Relaxed point defects in Co2AlSi2 (P-3m1)

Each is one defect in a periodic cell, named by the atoms that it adds and removes. Nearby atoms may have rearranged, and its site needn't be the most stable one. Unless it was free, the lattice is the bulk crystal's, which may come from another functional.

Pb in place of one Co atom (Al14Co27PbSi28), relaxed in r2SCAN:
70
Lattice="3.8935 0 -9.1666 7.7871 6.7438 0 1.9468 -10.1157 0" pbc="T T T"
Al 9.736 3.373 -9.127
Co 7.779 -4.484 -8.434
Co 11.669 -4.489 -8.427
Co 5.85 -1.125 -8.433
Co 9.731 -1.137 -8.441
Co 7.788 2.232 -8.407
Co 11.698 2.259 -8.426
Pb 5.837 -7.87 -8.264
Si 9.715 -5.629 -7.572
Si 7.783 -2.251 -7.591
Si 3.892 -2.224 -7.581
Si 9.76 1.116 -7.578
Si 5.845 -5.173 -7.484
Si 11.296 -2.469 -7.49
Si 6.222 0.894 -7.474
Si 3.828 -4.478 -6.16
Si 7.859 -4.474 -6.164
Si 5.823 -1.203 -6.163
Si 9.676 -1.069 -6.187
Si 7.836 2.298 -6.152
Si 9.755 5.559 -6.16
Si 5.845 -7.867 -5.834
Co 5.846 -5.626 -5.313
Co 3.89 -2.259 -5.325
Co 7.78 -2.251 -5.346
Co 11.693 -2.247 -5.325
Co 5.831 1.125 -5.307
Co 9.728 1.139 -5.333
Co 7.798 4.5 -5.323
Al 3.883 -6.735 -4.564
Al 5.841 -3.38 -4.574
Al 9.737 -3.367 -4.577
Al 3.896 -0.017 -4.561
Al 7.781 -0.002 -4.575
Al 5.855 3.378 -4.55
Al 9.733 3.376 -4.544
Co 9.733 -1.125 -3.911
Co 3.891 -4.497 -3.835
Co 7.79 -4.486 -3.843
Co 1.943 -1.113 -3.834
Co 5.849 -1.131 -3.839
Co 7.795 2.237 -3.837
Co 5.828 -7.873 -3.702
Si 3.894 -9.006 -2.965
Si 5.838 -5.605 -2.978
Si 7.774 -2.261 -3
Si 3.896 -2.25 -3.007
Si 5.856 1.112 -2.976
Si 9.729 1.139 -2.991
Si 7.785 4.502 -3.001
Si 9.729 -1.122 -1.76
Si 3.903 -4.46 -1.612
Si 7.777 -4.534 -1.614
Si 1.974 -1.151 -1.611
Si 5.803 -1.135 -1.616
Si 7.759 2.276 -1.612
Si 3.934 2.261 -1.541
Co 3.892 -2.247 -0.766
Co 7.786 4.43 -0.764
Co 1.948 -5.672 -0.702
Co 5.896 -5.579 -0.74
Co 7.832 -2.221 -0.707
Co 1.889 1.149 -0.673
Co 5.791 1.152 -0.738
Al 4.018 -6.666 -0.228
Al 7.666 0.072 -0.242
Al 7.782 6.594 -0.238
Al 1.954 -3.356 -0.091
Al 5.822 -3.369 -0.09
Al 3.901 -0.016 -0.083

Pb in place of one Al atom (Al13Co28PbSi28), relaxed in r2SCAN:
70
Lattice="3.8935 0 -9.1666 7.7871 6.7438 0 1.9468 -10.1157 0" pbc="T T T"
Al 7.798 -6.724 -9.163
Al 5.856 -3.385 -9.163
Al 9.718 -3.373 -9.163
Pb 3.897 0.002 -9.165
Co 5.843 -7.779 -8.406
Co 7.791 -4.494 -8.421
Co 11.609 -4.537 -8.405
Co 5.919 -1.165 -8.406
Co 9.727 -1.118 -8.417
Co 11.685 2.239 -8.418
Co 7.799 2.257 -8.418
Si 5.849 -5.603 -7.562
Si 9.722 -5.62 -7.561
Si 7.802 -2.258 -7.561
Si 9.737 1.127 -7.57
Si 3.896 -2.371 -7.536
Si 11.576 -2.182 -7.534
Si 5.953 1.188 -7.535
Si 5.845 -7.863 -6.172
Si 3.898 -4.531 -6.166
Si 7.793 -4.494 -6.174
Si 5.848 -1.124 -6.172
Si 9.704 -1.107 -6.165
Si 7.821 2.269 -6.166
Si 9.732 5.622 -6.171
Co 5.843 -5.617 -5.319
Co 3.898 -2.249 -5.324
Co 7.794 -2.246 -5.316
Co 11.682 -2.247 -5.321
Co 5.846 1.127 -5.323
Co 9.738 1.127 -5.325
Co 7.789 4.498 -5.316
Al 3.894 -6.746 -4.582
Al 5.846 -3.372 -4.59
Al 9.737 -3.369 -4.571
Al 3.897 0.001 -4.593
Al 7.789 0.004 -4.575
Al 5.844 3.374 -4.582
Al 9.741 3.379 -4.582
Co 5.846 -7.866 -3.848
Co 3.897 -4.495 -3.839
Co 7.789 -4.495 -3.842
Co 1.952 -1.121 -3.843
Co 5.842 -1.121 -3.848
Co 9.737 -1.118 -3.84
Co 7.791 2.249 -3.845
Si 3.902 -8.989 -2.993
Si 5.814 -5.637 -2.998
Si 3.931 -2.262 -2.999
Si 7.787 -2.244 -2.992
Si 5.842 1.126 -2.99
Si 9.736 1.163 -2.998
Si 7.789 4.495 -2.992
Si 7.681 -4.555 -1.629
Si 3.897 -4.494 -1.594
Si 2.058 -1.186 -1.63
Si 5.833 -1.11 -1.603
Si 9.737 -0.997 -1.628
Si 7.786 2.234 -1.602
Si 3.913 2.253 -1.603
Co 7.715 -2.204 -0.758
Co 2.026 1.169 -0.758
Co 7.791 4.411 -0.758
Co 1.949 -5.607 -0.745
Co 5.835 -5.625 -0.746
Co 3.907 -2.251 -0.747
Co 5.844 1.125 -0.743
Al 3.917 0.005 -0.001
Al 7.778 0.017 -0.001
Al 5.837 3.356 -0.002

Pb in place of one Si atom (Al14Co28PbSi27), relaxed in r2SCAN:
70
Lattice="3.8935 0 -9.1666 7.7871 6.7438 0 1.9468 -10.1157 0" pbc="T T T"
Co 5.838 -7.868 -8.651
Co 7.785 -4.487 -8.427
Co 11.669 -4.503 -8.425
Co 5.847 -1.128 -8.426
Co 9.727 -1.129 -8.429
Co 7.799 2.242 -8.42
Co 11.681 2.262 -8.425
Si 9.726 -5.624 -7.566
Si 5.839 -5.454 -7.607
Si 11.542 -2.33 -7.609
Si 3.892 -2.238 -7.569
Si 7.786 -2.248 -7.573
Si 5.984 1.041 -7.605
Si 9.745 1.121 -7.568
Pb 5.842 -7.868 -6.265
Si 3.887 -4.48 -6.171
Si 7.794 -4.488 -6.172
Si 5.842 -1.137 -6.172
Si 9.722 -1.123 -6.179
Si 7.803 2.246 -6.168
Si 9.724 5.604 -6.172
Co 5.841 -5.506 -5.299
Co 11.584 -2.308 -5.303
Co 3.886 -2.234 -5.324
Co 7.785 -2.249 -5.326
Co 5.939 1.068 -5.298
Co 9.751 1.125 -5.325
Co 7.778 4.481 -5.323
Al 9.707 -3.395 -4.566
Al 5.836 -3.338 -4.562
Al 7.816 -0.012 -4.565
Al 9.734 3.372 -4.583
Al 3.883 -6.732 -4.489
Al 3.891 -0.016 -4.488
Al 5.856 3.379 -4.486
Co 9.729 -1.132 -3.851
Co 5.844 -7.865 -3.754
Co 3.891 -4.477 -3.834
Co 7.783 -4.49 -3.83
Co 1.934 -1.141 -3.834
Co 5.847 -1.122 -3.831
Co 7.802 2.247 -3.833
Si 3.887 -9.007 -2.986
Si 5.839 -5.6 -2.97
Si 3.889 -2.254 -2.981
Si 7.78 -2.254 -2.993
Si 5.86 1.117 -2.97
Si 9.73 1.143 -2.993
Si 7.795 4.497 -2.979
Si 9.73 -1.123 -1.658
Si 3.886 -4.495 -1.596
Si 7.784 -4.499 -1.593
Si 1.947 -1.124 -1.596
Si 5.843 -1.131 -1.597
Si 3.899 2.245 -1.567
Si 7.789 2.255 -1.594
Co 1.948 -5.589 -0.765
Co 7.76 -2.265 -0.765
Co 1.97 1.103 -0.758
Co 5.836 -5.624 -0.73
Co 3.893 -2.247 -0.742
Co 5.856 1.124 -0.73
Co 7.78 4.502 -0.736
Al 3.897 -6.744 -0.006
Al 1.944 -3.354 -0.041
Al 5.825 -3.381 -0.041
Al 3.911 -0.007 -0.042
Al 7.786 0.003 -0.006
Al 5.84 3.372 -0.005
Al 7.784 6.738 -0.006
